Relaxed structures from a DFT study of Tl at the Σ5 (310)[001] symmetric tilt grain boundary in fcc Au

They can include metastable forms and reference structures, such as a clean host or a free molecule. Learned potentials proposed many of the starting structures, and made any amorphous part.

A slab (Au73Tl), relaxed in r2SCAN with the first 13 atoms held:
74
Lattice="4.1245 6.5214 0 -4.1245 6.5214 0 0 0 36.54" pbc="T T F"
Au -1.081 7.122 14.094
Au 3.123 7.103 14.099
Au 1.027 2.547 14.554
Au 1.032 8.751 14.861
Au -1.549 4.609 15.233
Au -0.486 11.129 15.25
Au 1.041 4.746 16.232
Au -3.088 6.739 16.375
Au -0.86 2.296 16.656
Au -1.196 8.816 16.657
Au 1.034 7.236 17.334
Au -1.137 5.313 17.918
Au 3.206 5.315 17.925
Tl 0.948 5.339 6.239
Au -1.018 9.805 6.503
Au -3.167 5.216 7.028
Au -1.12 7.159 7.436
Au 3.125 7.123 7.551
Au 1.171 9.032 7.98
Au 0.953 2.549 8.074
Au -0.962 4.535 8.612
Au -1.098 11.118 8.921
Au 0.968 6.56 9.376
Au -3.044 6.531 9.528
Au -1.06 2.016 10.072
Au -1.002 8.523 10.117
Au 0.992 3.953 10.733
Au 1.044 10.403 10.693
Au -0.968 5.896 11.367
Au 2.998 5.925 11.401
Au -3.117 7.912 11.978
Au 1.025 7.853 12.126
Au -1.065 3.272 12.75
Au -1.015 9.799 12.767
Au -3.095 5.326 13.089
Au 1.012 5.253 13.452
Au 1.036 9.823 18.418
Au 1.034 3.224 18.585
Au -1.046 7.829 19.271
Au 3.115 7.83 19.271
Au -3.087 5.885 19.863
Au 1.032 5.867 19.87
Au -1.045 3.931 20.481
Au -1.01 10.458 20.483
Au 1.04 1.979 21.174
Au 1.032 8.516 21.172
Au -1.023 6.533 21.848
Au 3.094 6.535 21.833
Au 1.022 4.595 22.469
Au 1.048 11.113 22.486
Au -1.024 2.648 23.103
Au -1.029 9.166 23.107
Au -3.083 7.215 23.775
Au 1.031 7.216 23.782
Au 3.099 5.224 24.409
Au -1.026 5.252 24.477
Au 1.019 3.303 25.075
Au 1.056 9.822 25.088
Au 3.099 7.856 25.692
Au -1.026 7.823 25.785
Au -3.083 5.924 26.397
Au 1.029 5.921 26.4
Au -1.028 10.418 27
Au -1.026 4.189 27.154
Au 0.969 2.017 27.586
Au 1.104 8.534 27.591
Au 3.099 6.427 28.268
Au 1.272 4.403 29.137
Au 0.802 10.927 29.134
Au -1.024 8.743 29.479
Au -1.026 2.741 29.599
Au -1.025 5.719 29.764
Au -3.255 7.219 30.048
Au 1.207 7.217 30.052

A slab (Au73Tl), relaxed in r2SCAN with the first 13 atoms held:
74
Lattice="4.1245 6.5214 0 -4.1245 6.5214 0 0 0 36.54" pbc="T T F"
Au -1.081 7.122 14.094
Au 3.123 7.103 14.099
Au 1.027 2.547 14.554
Au 1.032 8.751 14.861
Au -1.549 4.609 15.233
Au -0.486 11.129 15.25
Au 1.041 4.746 16.232
Au -3.088 6.739 16.375
Au -0.86 2.296 16.656
Au -1.196 8.816 16.657
Au 1.034 7.236 17.334
Au -1.137 5.313 17.918
Au 3.206 5.315 17.925
Au -1.027 9.878 6.513
Au -3.128 5.259 7.005
Au 1.081 5.263 6.985
Au -1.021 7.159 7.408
Au 3.106 7.128 7.493
Au 0.933 2.52 7.987
Au 1.155 9.045 7.963
Au -1.011 4.518 8.659
Au -1.045 11.137 8.946
Au -3.023 6.595 9.478
Au 0.981 6.626 9.471
Au -1.027 2.019 10.057
Au -1.018 8.561 10.119
Au 1.072 10.426 10.667
Au 1.002 3.964 10.758
Au -0.977 5.904 11.368
Au 3.014 5.934 11.405
Au -3.107 7.91 11.979
Au 1.025 7.866 12.124
Au -1.064 3.271 12.745
Au -1.006 9.808 12.768
Au -3.094 5.322 13.091
Au 1.01 5.264 13.466
Au 1.035 9.826 18.415
Au 1.033 3.226 18.584
Au -1.046 7.834 19.271
Au 3.116 7.834 19.272
Au -3.087 5.889 19.856
Au 1.034 5.871 19.88
Au -1.036 3.936 20.486
Au -1.022 10.461 20.48
Au 1.033 1.984 21.18
Au 1.041 8.519 21.161
Au -1.019 6.547 21.838
Au 3.092 6.537 21.841
Au 1.03 4.595 22.491
Au 1.036 11.099 22.452
Au -1.021 2.638 23.131
Au -1.03 9.166 23.096
Au -3.095 7.199 23.763
Au 1.046 7.196 23.821
Au -1.025 5.276 24.415
Au 3.09 5.25 24.453
Au 1.019 9.802 25.042
Au 1.057 3.344 25.088
Au 3.131 7.82 25.748
Au -1.037 7.897 25.752
Au -3.014 5.93 26.394
Au -1.064 3.976 26.975
Tl 0.815 5.959 26.964
Au -0.949 10.483 27.092
Au 1.108 2.094 27.649
Au 1.169 8.646 27.676
Au 3.337 6.472 28.381
Au 1.042 11.031 29.22
Au 1.564 4.421 29.51
Au -0.803 2.853 29.648
Au -0.8 8.815 29.631
Au -0.786 5.766 29.973
Au -3.019 7.321 30.136
Au 1.448 7.301 30.146

A slab (Au74Tl), relaxed in r2SCAN with the first 13 atoms held:
75
Lattice="4.1245 6.5214 0 -4.1245 6.5214 0 0 0 36.54" pbc="T T F"
Au -1.081 7.122 14.094
Au 3.123 7.103 14.099
Au 1.027 2.547 14.554
Au 1.032 8.751 14.861
Au -1.549 4.609 15.233
Au -0.486 11.129 15.25
Au 1.041 4.746 16.232
Au -3.088 6.739 16.375
Au -0.86 2.296 16.656
Au -1.196 8.816 16.657
Au 1.034 7.236 17.334
Au -1.137 5.313 17.918
Au 3.206 5.315 17.925
Tl 0.981 7.789 5.282
Au -1.017 9.831 6.458
Au 1.088 5.236 6.935
Au -3.173 5.249 6.987
Au -1.11 7.125 7.398
Au 3.094 7.16 7.435
Au 0.925 2.527 7.982
Au 1.131 9.091 8.062
Au -1.005 4.534 8.645
Au -1.065 11.122 8.923
Au -3.064 6.574 9.489
Au 0.979 6.604 9.458
Au -1.028 2.009 10.062
Au -1.023 8.534 10.105
Au 1.002 3.947 10.74
Au 1.061 10.428 10.682
Au -0.978 5.893 11.37
Au 3.004 5.921 11.408
Au -3.107 7.91 11.981
Au 1.024 7.86 12.124
Au -1.066 3.271 12.747
Au -1.005 9.803 12.766
Au -3.097 5.327 13.098
Au 1.009 5.256 13.461
Au 1.035 9.824 18.418
Au 1.035 3.225 18.586
Au -1.047 7.831 19.271
Au 3.114 7.832 19.27
Au -3.087 5.888 19.86
Au 1.032 5.868 19.87
Au -1.046 3.933 20.482
Au -1.01 10.459 20.485
Au 1.037 1.979 21.175
Au 1.031 8.516 21.172
Au -1.025 6.535 21.847
Au 3.092 6.535 21.834
Au 1.021 4.595 22.468
Au 1.047 11.115 22.482
Au -1.026 2.65 23.102
Au -1.032 9.166 23.106
Au -3.086 7.216 23.777
Au 1.028 7.218 23.782
Au 3.096 5.226 24.409
Au -1.029 5.255 24.476
Au 1.015 3.305 25.075
Au 1.052 9.825 25.084
Au 3.095 7.86 25.691
Au -1.03 7.824 25.785
Au -3.087 5.926 26.397
Au 1.027 5.923 26.399
Au -1.033 10.42 26.998
Au -1.029 4.189 27.151
Au 0.965 2.017 27.586
Au 1.099 8.538 27.588
Au 3.095 6.431 28.267
Au 1.266 4.407 29.133
Au 0.797 10.93 29.13
Au -1.029 8.745 29.477
Au -1.031 2.744 29.596
Au -1.03 5.726 29.752
Au -3.262 7.224 30.05
Au 1.202 7.221 30.05

A slab (Au74Tl), relaxed in r2SCAN with the first 13 atoms held:
75
Lattice="4.1245 6.5214 0 -4.1245 6.5214 0 0 0 36.54" pbc="T T F"
Au -1.081 7.122 14.094
Au 3.123 7.103 14.099
Au 1.027 2.547 14.554
Au 1.032 8.751 14.861
Au -1.549 4.609 15.233
Au -0.486 11.129 15.25
Au 1.041 4.746 16.232
Au -3.088 6.739 16.375
Au -0.86 2.296 16.656
Au -1.196 8.816 16.657
Au 1.034 7.236 17.334
Au -1.137 5.313 17.918
Au 3.206 5.315 17.925
Au -1.03 9.87 6.514
Au -3.129 5.253 7.006
Au 1.079 5.254 6.987
Au -1.023 7.153 7.408
Au 3.103 7.122 7.495
Au 0.93 2.514 7.987
Au 1.153 9.04 7.964
Au -1.013 4.513 8.661
Au -1.045 11.132 8.948
Au -3.026 6.59 9.48
Au 0.979 6.621 9.469
Au -1.028 2.014 10.059
Au -1.02 8.557 10.118
Au 1.072 10.422 10.668
Au 1 3.96 10.756
Au -0.977 5.902 11.37
Au 3.012 5.93 11.407
Au -3.107 7.908 11.98
Au 1.024 7.863 12.122
Au -1.065 3.269 12.745
Au -1.005 9.807 12.767
Au -3.095 5.321 13.092
Au 1.007 5.262 13.466
Au 1.034 9.823 18.423
Au 1.036 3.223 18.586
Au -1.047 7.828 19.271
Au 3.114 7.829 19.27
Au -3.087 5.885 19.859
Au 1.031 5.864 19.87
Au -1.046 3.93 20.479
Au -1.012 10.454 20.483
Au 1.035 1.973 21.177
Au 1.032 8.512 21.173
Au -1.025 6.532 21.847
Au 3.091 6.529 21.833
Au 1.023 4.588 22.469
Au 1.044 11.109 22.484
Au -1.027 2.646 23.102
Au -1.033 9.158 23.107
Au -3.087 7.208 23.781
Au 1.028 7.209 23.784
Au 3.095 5.223 24.411
Au -1.03 5.249 24.463
Au 1.029 3.294 25.071
Au 1.036 9.813 25.081
Au 3.093 7.859 25.688
Au -1.031 7.806 25.799
Au -3.083 5.909 26.404
Au 1.02 5.907 26.404
Au -1.032 10.424 27.021
Au -1.031 4.127 27.109
Au 0.992 2.004 27.596
Au 1.068 8.523 27.602
Au 3.092 6.487 28.25
Au 1.176 4.44 29.073
Au 0.883 10.965 29.073
Au -1.033 2.753 29.624
Au -1.03 8.822 29.56
Au -1.031 5.787 29.889
Au -3.272 7.268 30.108
Au 1.211 7.267 30.113
Tl 3.09 5.122 31.317

A slab (Au73Tl), relaxed in r2SCAN with the first 13 atoms held:
74
Lattice="4.1245 6.5214 0 -4.1245 6.5214 0 0 0 36.54" pbc="T T F"
Au -1.081 7.122 14.094
Au 3.123 7.103 14.099
Au 1.027 2.547 14.554
Au 1.032 8.751 14.861
Au -1.549 4.609 15.233
Au -0.486 11.129 15.25
Au 1.041 4.746 16.232
Au -3.088 6.739 16.375
Au -0.86 2.296 16.656
Au -1.196 8.816 16.657
Au 1.034 7.236 17.334
Au -1.137 5.313 17.918
Au 3.206 5.315 17.925
Au -1.03 9.872 6.514
Au -3.129 5.258 7.003
Au 1.08 5.258 6.985
Au -1.022 7.157 7.404
Au 3.102 7.127 7.488
Au 0.929 2.518 7.984
Au 1.155 9.046 7.963
Au -1.013 4.517 8.659
Au -1.043 11.138 8.946
Au -3.024 6.594 9.477
Au 0.98 6.624 9.467
Au -1.026 2.016 10.057
Au -1.02 8.56 10.115
Au 1.072 10.424 10.669
Au 1.003 3.963 10.757
Au -0.977 5.902 11.368
Au 3.013 5.931 11.407
Au -3.106 7.909 11.978
Au 1.025 7.864 12.121
Au -1.064 3.268 12.744
Au -1.003 9.806 12.767
Au -3.094 5.322 13.093
Au 1.008 5.262 13.467
Au 1.035 9.821 18.428
Au 1.037 3.226 18.587
Au -1.046 7.83 19.273
Au 3.112 7.832 19.271
Au -3.089 5.893 19.852
Au 1.03 5.865 19.871
Au -1.047 3.932 20.481
Au -1.009 10.458 20.483
Au 1.034 1.975 21.179
Au 1.029 8.513 21.18
Au -1.025 6.533 21.848
Au 3.085 6.534 21.834
Au 1.023 4.584 22.466
Au 1.043 11.119 22.472
Au -1.032 2.645 23.107
Au -1.031 9.161 23.108
Au -3.092 7.212 23.777
Au 1.021 7.204 23.799
Au 3.082 5.222 24.408
Au -1.02 5.251 24.462
Au 1.022 3.306 25.075
Au 1.047 9.815 25.074
Au 3.074 7.843 25.698
Au -1.025 7.818 25.791
Au -3.111 5.915 26.375
Au 1.005 5.923 26.451
Au -1.002 10.425 26.996
Au -1.062 4.162 27.11
Au 0.962 1.983 27.545
Au 1.12 8.505 27.652
Au 3.009 6.465 28.352
Au 1.274 4.394 29.061
Au 0.793 10.951 29.124
Au -0.993 8.706 29.429
Au -0.995 2.792 29.57
Au -0.973 5.815 29.604
Au -3.248 7.234 30.017
Tl 1.33 7.245 30.764
